Relaxed structures: Si0.15625Ge0.84375/Si on Si0.25Ge0.75(110)

Each layer is strained to the substrate's lattice, and an alloy is one quasirandom cell.

A superlattice of the two layers (Ge54Si74), relaxed in r2SCAN:
128
Lattice="7.9139 0 0 0 11.192 0 0 0 31.063" pbc="T T T"
Ge 3.955 0.02 0.95
Ge 5.935 4.229 0.943
Si 0 5.615 0.949
Ge 1.95 9.8 0.943
Si 0.002 0.021 0.955
Ge 1.979 4.229 0.962
Si 3.957 5.616 0.952
Ge 5.964 9.797 0.958
Ge 0.006 1.386 2.932
Ge 5.94 2.813 2.943
Ge 0.008 6.956 2.94
Ge 3.949 6.963 2.937
Ge 1.974 8.397 2.944
Ge 3.95 1.408 2.956
Ge 1.973 2.838 2.991
Ge 5.94 8.386 2.962
Ge 0.004 0.014 4.958
Ge 3.953 0.013 4.958
Si 1.974 4.166 4.993
Ge 5.94 4.189 4.953
Ge 0.033 5.571 4.96
Ge 3.925 5.571 4.961
Ge 1.977 9.78 4.952
Ge 5.936 9.788 4.961
Ge 3.925 1.435 6.948
Si 1.974 2.83 6.94
Ge 0.032 1.412 6.973
Ge 5.94 2.809 6.958
Ge 0.004 6.966 6.97
Ge 3.953 6.973 6.973
Ge 1.974 8.393 6.958
Ge 5.94 8.388 6.956
Si 0.008 0.019 8.93
Ge 3.948 0.018 8.935
Ge 1.979 4.221 8.912
Ge 5.935 4.244 8.937
Si 0.005 5.594 8.931
Si 3.952 5.595 8.929
Ge 1.95 9.816 8.938
Ge 5.964 9.822 8.935
Ge 0.006 1.39 10.895
Ge 3.951 1.414 10.93
Ge 1.973 2.834 10.944
Ge 5.941 2.811 10.919
Ge 0.009 6.956 10.902
Ge 3.949 6.966 10.894
Ge 1.974 8.392 10.918
Ge 5.941 8.385 10.92
Ge 0.004 0.014 12.915
Ge 3.953 0.013 12.927
Si 1.976 4.166 12.947
Ge 5.938 4.187 12.929
Ge 0.033 5.576 12.925
Ge 3.925 5.575 12.916
Ge 1.978 9.778 12.924
Ge 5.936 9.783 12.925
Ge 0.033 1.407 14.932
Ge 3.924 1.407 14.94
Si 1.979 2.835 14.906
Ge 5.935 2.812 14.945
Ge 0.005 6.969 14.937
Ge 3.952 6.966 14.933
Ge 1.979 8.411 14.947
Ge 5.935 8.402 14.936
Si 1.978 4.201 16.845
Si 5.936 4.223 16.888
Si 0.004 5.559 16.881
Si 3.953 5.558 16.879
Si 1.979 9.822 16.89
Si 5.935 9.829 16.871
Si 0.006 11.173 16.874
Si 3.951 11.173 16.88
Si 1.979 2.776 18.74
Si 3.956 7.009 18.749
Si 5.936 8.378 18.744
Si 0 1.414 18.755
Si 3.957 1.414 18.757
Si 5.935 2.778 18.758
Si 0.001 7.009 18.75
Si 1.978 8.374 18.757
Si 1.978 4.21 20.632
Si 5.936 4.209 20.645
Si -0.001 5.582 20.643
Si 3.958 5.582 20.643
Si 1.979 9.803 20.646
Si 5.935 9.801 20.641
Si 0 11.174 20.644
Si 3.957 11.174 20.644
Si 0 1.41 22.537
Si 3.957 1.41 22.535
Si 1.978 2.784 22.529
Si 5.936 2.783 22.536
Si 0 7.005 22.538
Si 3.957 7.005 22.539
Si 1.978 8.378 22.538
Si 5.936 8.377 22.536
Si 1.978 4.207 24.427
Si 5.936 4.207 24.429
Si 0 5.58 24.432
Si 3.957 5.58 24.433
Si 1.979 9.804 24.429
Si 5.935 9.804 24.428
Si 0 11.176 24.432
Si 3.957 11.176 24.427
Si 0 1.408 26.328
Si 3.957 1.408 26.32
Si 1.979 2.781 26.322
Si 5.935 2.78 26.32
Si 0 7.008 26.325
Si 3.957 7.005 26.329
Si 1.979 8.379 26.321
Si 5.935 8.379 26.322
Si 1.977 4.21 28.214
Si 5.937 4.211 28.207
Si 0 5.576 28.215
Si 3.957 5.577 28.223
Si 1.978 9.805 28.212
Si 5.936 9.805 28.214
Si 0 11.173 28.223
Si 3.957 11.174 28.214
Si 3.958 1.438 30.079
Si 7.913 1.416 30.111
Si 1.975 2.776 30.097
Si 5.939 2.778 30.084
Si 0 7.005 30.103
Si 3.957 7.013 30.112
Si 1.974 8.36 30.084
Si 5.94 8.363 30.09
